Relaxed surfaces of Pd5SbGe (P4/mmm)

Miller indices refer to the conventional cell with roughly a = 4.0 Å, c = 6.8 Å. A slab's termination, or an adsorbate's site, needn't be the most stable one. Unless it was free, the lattice is the bulk crystal's, which may come from another functional.

A (001) slab (4 Ge, 20 Pd and 4 Sb atoms), relaxed in r2SCAN+rVV10 with the first 10 atoms held:
28
Lattice="5.6642 0 0 0 5.6642 0 0 0 26.2498" pbc="T T F"
Ge 0 0 10.636
Ge 2.832 2.832 10.636
Pd 1.416 1.416 12.117
Pd 4.248 1.416 12.117
Pd 1.416 4.248 12.117
Pd 4.248 4.248 12.117
Pd 0 0 14.133
Sb 2.832 0 14.133
Sb 0 2.832 14.133
Pd 2.832 2.832 14.133
Pd 0 0 7.137
Pd 2.832 2.832 7.137
Sb 2.832 0 7.179
Sb 0 2.832 7.179
Pd 1.427 1.405 9.151
Pd 4.259 1.427 9.151
Pd 1.405 4.237 9.151
Pd 4.237 4.259 9.151
Pd 1.734 1.098 16.241
Pd 4.566 1.734 16.241
Pd 1.098 3.93 16.241
Pd 3.93 4.566 16.241
Ge 0 0 17.703
Ge 2.832 2.832 17.703
Pd 3.8 0.968 18.912
Pd 0.968 1.864 18.912
Pd 4.696 3.8 18.912
Pd 1.864 4.696 18.912

A (112) slab (5 Ge, 25 Pd and 5 Sb atoms), relaxed in r2SCAN+rVV10:
35
Lattice="5.6642 0 0 0 8.9988 0 0 0 23.419" pbc="T T F"
Ge 2.832 0.975 7.227
Pd 1.423 3.072 7.247
Pd 4.242 3.072 7.247
Pd 0 5.493 7.301
Sb 2.832 5.478 7.3
Pd 1.462 7.904 7.506
Pd 4.202 7.904 7.506
Pd 1.42 1.182 9.302
Pd 4.244 1.182 9.302
Ge 0 8.145 9.444
Sb 0 3.636 9.48
Pd 2.832 3.622 9.629
Pd 1.418 6.068 9.669
Pd 4.246 6.068 9.669
Pd 1.401 8.396 11.486
Pd 4.263 8.396 11.486
Pd 0 1.868 11.709
Sb 2.832 1.868 11.709
Ge 2.832 6.368 11.709
Pd 1.401 4.339 11.933
Pd 4.263 4.339 11.933
Pd 1.418 6.667 13.75
Pd 4.246 6.667 13.75
Pd 2.832 0.114 13.79
Sb 0 0.101 13.939
Ge 0 4.591 13.975
Pd 1.42 2.555 14.117
Pd 4.244 2.555 14.117
Pd 1.462 4.831 15.913
Pd 4.202 4.831 15.913
Pd 0 7.242 16.118
Sb 2.832 7.258 16.119
Pd 1.423 0.664 16.172
Pd 4.242 0.664 16.172
Ge 2.832 2.761 16.192

A (100) slab (8 Ge, 40 Pd and 8 Sb atoms), relaxed in r2SCAN+rVV10:
56
Lattice="4.0052 0 0 0 13.985 0 0 0 30.3008" pbc="T T F"
Sb 2.003 6.993 7.233
Pd 0 5.288 7.259
Pd 0 8.697 7.259
Ge 0 3.448 9.008
Ge 0 10.537 9.008
Pd 0 0 9.244
Pd 2.003 2.043 9.213
Pd 2.003 4.928 9.15
Pd 2.003 9.057 9.15
Pd 2.003 11.942 9.213
Pd 0 6.993 9.412
Sb 2.003 0 11.035
Pd 0 4.894 11.148
Pd 0 9.091 11.148
Pd 0 2.067 11.157
Sb 2.003 6.993 11.193
Pd 0 11.918 11.157
Pd 0 0 13.084
Pd 2.003 2.001 13.141
Pd 0 6.993 13.14
Pd 2.003 11.984 13.141
Ge 0 3.491 13.172
Pd 2.003 4.977 13.158
Pd 2.003 9.008 13.158
Ge 0 10.494 13.172
Sb 2.003 0 15.119
Pd 0 1.994 15.145
Pd 0 11.991 15.145
Pd 0 4.999 15.156
Sb 2.003 6.993 15.182
Pd 0 8.986 15.156
Pd 2.003 2.016 17.143
Ge 0 3.502 17.129
Ge 0 10.483 17.129
Pd 2.003 11.969 17.143
Pd 0 0 17.161
Pd 2.003 4.992 17.159
Pd 0 6.993 17.217
Pd 2.003 8.993 17.159
Sb 2.003 0 19.108
Pd 0 4.925 19.144
Pd 0 9.06 19.144
Pd 0 2.098 19.153
Pd 0 11.887 19.153
Sb 2.003 6.993 19.266
Pd 0 0 20.889
Pd 2.003 4.95 21.088
Pd 0 6.993 21.057
Pd 2.003 9.035 21.088
Pd 2.003 2.065 21.15
Pd 2.003 11.92 21.15
Ge 0 3.544 21.293
Ge 0 10.441 21.293
Pd 0 1.705 23.042
Pd 0 12.28 23.042
Sb 2.003 0 23.068

A (101) slab (8 Ge, 40 Pd and 8 Sb atoms), relaxed in r2SCAN+rVV10:
56
Lattice="4.0052 0 0 0 16.1167 0 0 0 28.1818" pbc="T T F"
Pd 0 0.055 7.318
Pd 0 13.453 7.998
Pd 0 5.55 8.112
Pd 2.003 1.772 8.3
Pd 2.003 9.77 8.317
Ge 0 11.087 8.746
Ge 0 3.09 8.755
Sb 2.003 15.122 8.774
Sb 2.003 7.123 8.89
Pd 2.003 4.323 9.59
Pd 2.003 12.326 9.574
Pd 0 8.702 9.823
Pd 0 0.773 9.925
Pd 0 14.091 10.686
Pd 0 6.014 10.794
Pd 0 3.287 11.312
Pd 0 11.325 11.281
Pd 2.003 7.796 11.609
Pd 2.003 15.846 11.572
Ge 0 1.024 12.348
Ge 0 9.085 12.303
Sb 2.003 13.092 12.284
Sb 2.003 5.003 12.356
Pd 2.003 2.32 13.093
Pd 2.003 10.386 13.067
Pd 0 6.843 13.418
Pd 0 14.882 13.375
Pd 0 4.078 14.114
Pd 0 12.134 14.068
Pd 0 1.331 14.807
Pd 0 9.369 14.764
Pd 2.003 5.826 15.115
Pd 2.003 13.892 15.089
Sb 2.003 11.209 15.826
Ge 0 15.188 15.834
Sb 2.003 3.121 15.898
Ge 0 7.127 15.878
Pd 2.003 0.366 16.61
Pd 2.003 8.416 16.573
Pd 0 4.888 16.901
Pd 0 12.926 16.869
Pd 0 10.198 17.388
Pd 0 2.121 17.496
Pd 0 15.44 18.257
Pd 0 7.51 18.358
Pd 2.003 3.886 18.608
Pd 2.003 11.889 18.592
Sb 2.003 9.089 19.291
Sb 2.003 1.09 19.408
Ge 0 5.125 19.436
Ge 0 13.122 19.427
Pd 2.003 6.442 19.865
Pd 2.003 14.44 19.882
Pd 0 10.662 20.07
Pd 0 2.759 20.184
Pd 0 0.041 20.864

A (102) slab (8 Ge, 40 Pd and 8 Sb atoms), relaxed in r2SCAN+rVV10 with the first 22 atoms held:
56
Lattice="8.0104 0 0 0 10.633 0 0 0 24.8156" pbc="T T F"
Pd 0 1.765 10.89
Pd 4.005 1.765 10.89
Pd 0 4.598 11.091
Pd 4.005 4.598 11.091
Ge 0 9.915 11.091
Ge 4.005 9.915 11.091
Pd 0 7.432 11.292
Pd 4.005 7.432 11.292
Pd 2.003 0.256 12.207
Pd 6.008 0.256 12.207
Sb 2.003 3.09 12.408
Sb 6.008 3.09 12.408
Pd 2.003 5.924 12.609
Pd 6.008 5.924 12.609
Pd 0 9.38 13.524
Pd 4.005 9.38 13.524
Pd 0 1.581 13.725
Pd 4.005 1.581 13.725
Ge 0 6.898 13.725
Ge 4.005 6.898 13.725
Pd 0 4.415 13.926
Pd 4.005 4.415 13.926
Sb 2.003 9.28 7.376
Pd 2.003 1.284 7.487
Pd 6.008 1.255 7.581
Ge 4.014 2.329 8.385
Ge 8.001 2.329 8.385
Pd 4.01 4.818 8.367
Pd 8.006 4.818 8.367
Pd 0.133 7.615 8.467
Pd 3.872 7.615 8.467
Pd 4.015 10.435 8.696
Pd 8.001 10.435 8.696
Sb 6.008 6.197 9.54
Pd 2.003 3.222 9.56
Pd 6.008 3.264 9.588
Sb 2.003 6.066 9.693
Pd 6.008 8.928 9.926
Pd 2.003 8.938 10.068
Pd 6.008 7.875 14.747
Pd 2.003 7.884 14.89
Sb 6.008 0.113 15.123
Pd 2.003 2.916 15.227
Pd 6.008 2.958 15.256
Sb 2.003 10.615 15.276
Pd 0.01 6.378 16.12
Pd 3.996 6.378 16.12
Pd 4.138 9.198 16.349
Pd 7.877 9.198 16.349
Pd 0.005 1.362 16.449
Pd 4 1.362 16.449
Ge 0.009 3.85 16.43
Ge 3.996 3.85 16.43
Pd 2.003 4.924 17.234
Pd 6.008 4.896 17.328
Sb 6.008 7.532 17.44

A (113) slab (12 Ge, 60 Pd and 12 Sb atoms), relaxed in r2SCAN+rVV10:
84
Lattice="5.6642 0 0 0 22.0075 0 0 0 25.0782" pbc="T T F"
Sb 2.832 0.268 7.29
Pd 0 21.969 7.305
Pd 1.427 2.449 7.866
Pd 4.238 2.449 7.866
Pd 1.381 13.464 7.91
Pd 4.283 13.464 7.91
Ge 2.832 4.481 7.988
Ge 0 15.494 7.98
Pd 1.415 6.496 8.408
Pd 4.249 6.496 8.408
Pd 1.437 17.509 8.386
Pd 4.227 17.509 8.386
Pd 2.832 19.973 8.725
Sb 0 19.751 8.848
Sb 2.832 8.845 8.933
Pd 0 8.819 8.956
Pd 1.423 11.15 9.531
Pd 4.242 11.15 9.531
Pd 1.408 0.22 9.666
Pd 4.256 0.22 9.666
Ge 2.832 13.192 9.8
Ge 0 2.275 9.858
Pd 1.427 4.28 10.084
Pd 4.238 4.28 10.084
Pd 1.417 15.269 10.075
Pd 4.247 15.269 10.075
Sb 0 6.67 10.74
Sb 2.832 17.617 10.685
Pd 2.832 6.612 10.843
Pd 0 17.6 10.823
Pd 1.413 19.991 11.32
Pd 4.251 19.991 11.32
Pd 1.434 9 11.408
Pd 4.23 9 11.408
Ge 0 11.031 11.571
Ge 2.832 0.042 11.697
Pd 1.424 13.052 11.828
Pd 4.24 13.052 11.828
Pd 1.402 2.079 11.893
Pd 4.262 2.079 11.893
Pd 0 4.479 12.529
Sb 0 15.427 12.516
Pd 2.832 15.412 12.549
Sb 2.832 4.464 12.562
Pd 1.43 17.811 13.185
Pd 4.234 17.811 13.185
Pd 1.408 6.839 13.25
Pd 4.256 6.839 13.25
Ge 0 19.849 13.381
Ge 2.832 8.86 13.507
Pd 1.398 10.891 13.67
Pd 4.266 10.891 13.67
Pd 1.419 21.907 13.758
Pd 4.245 21.907 13.758
Pd 0 13.279 14.235
Pd 2.832 2.29 14.255
Sb 2.832 13.221 14.338
Sb 0 2.273 14.393
Pd 1.415 4.621 15.003
Pd 4.249 4.621 15.003
Pd 1.405 15.611 14.994
Pd 4.259 15.611 14.994
Ge 2.832 17.615 15.22
Ge 0 6.699 15.278
Pd 1.424 19.671 15.413
Pd 4.24 19.671 15.413
Pd 1.409 8.741 15.547
Pd 4.255 8.741 15.547
Sb 0 11.046 16.145
Pd 2.832 11.072 16.122
Sb 2.832 0.14 16.231
Pd 0 21.926 16.353
Pd 1.395 2.381 16.692
Pd 4.269 2.381 16.692
Pd 1.417 13.395 16.67
Pd 4.247 13.395 16.67
Ge 2.832 4.397 17.099
Ge 0 15.41 17.09
Pd 1.451 6.426 17.169
Pd 4.213 6.426 17.169
Pd 1.406 17.442 17.212
Pd 4.259 17.442 17.212
Sb 0 19.622 17.788
Pd 2.832 19.93 17.773

A (312) slab (9 Ge, 45 Pd and 9 Sb atoms), relaxed in r2SCAN+rVV10:
63
Lattice="8.9988 0 0 1.8682 10.4676 0 0 0 23.9886" pbc="T T F"
Pd 6.025 9.508 7.228
Ge 4.71 1.446 7.277
Pd 5.314 6.756 7.344
Sb 9.02 1.21 7.365
Pd 9.301 3.839 7.381
Pd 4.697 3.892 7.597
Pd 8.594 10.145 7.87
Ge 2.522 4.79 8.181
Pd 2.477 2.244 8.257
Sb 7.087 4.993 8.371
Pd 7.733 7.609 8.395
Pd 3.591 9.983 8.43
Pd 6.796 2.308 8.465
Pd 2.891 7.206 8.595
Pd 9.568 5.76 9.378
Ge 9.896 8.329 9.354
Pd 4.336 0.565 9.527
Sb 5.393 8.265 9.582
Pd 4.747 5.565 9.768
Pd 8.436 0.28 9.902
Pd 9.119 2.943 9.927
Pd 2.519 4.057 10.588
Sb 1.894 1.15 10.767
Ge 6.354 1.27 10.794
Pd 7.95 9.227 10.75
Pd 6.576 3.737 10.894
Pd 7.226 6.459 10.943
Pd 3.006 8.827 10.898
Pd 9.779 7.329 11.668
Pd 4.248 2.147 11.811
Ge 4.499 4.597 11.994
Sb 8.999 4.597 11.994
Pd 5.434 9.831 11.994
Pd 4.751 7.048 12.177
Pd 8.218 1.866 12.321
Pd 1.773 2.736 13.045
Pd 5.993 0.368 13.091
Pd 2.422 5.458 13.095
Ge 2.645 7.925 13.194
Sb 7.105 8.045 13.221
Pd 2.917 10.436 13.238
Pd 6.48 5.138 13.401
Pd 8.879 6.252 14.062
Pd 9.562 8.915 14.086
Pd 4.252 3.63 14.221
Sb 3.606 0.93 14.406
Pd 4.663 8.63 14.462
Ge 8.101 0.866 14.635
Pd 8.429 3.435 14.61
Pd 6.108 1.989 15.393
Pd 2.202 6.887 15.524
Pd 1.266 1.586 15.594
Sb 1.912 4.202 15.617
Pd 7.276 9.679 15.559
Pd 6.521 6.951 15.732
Ge 6.477 4.405 15.807
Pd 2.273 9.518 16.119
Pd 4.302 5.303 16.391
Pd 3.684 2.439 16.645
Pd 8.696 5.356 16.607
Sb 8.978 7.985 16.624
Ge 4.289 7.749 16.711
Pd 4.842 10.155 16.76
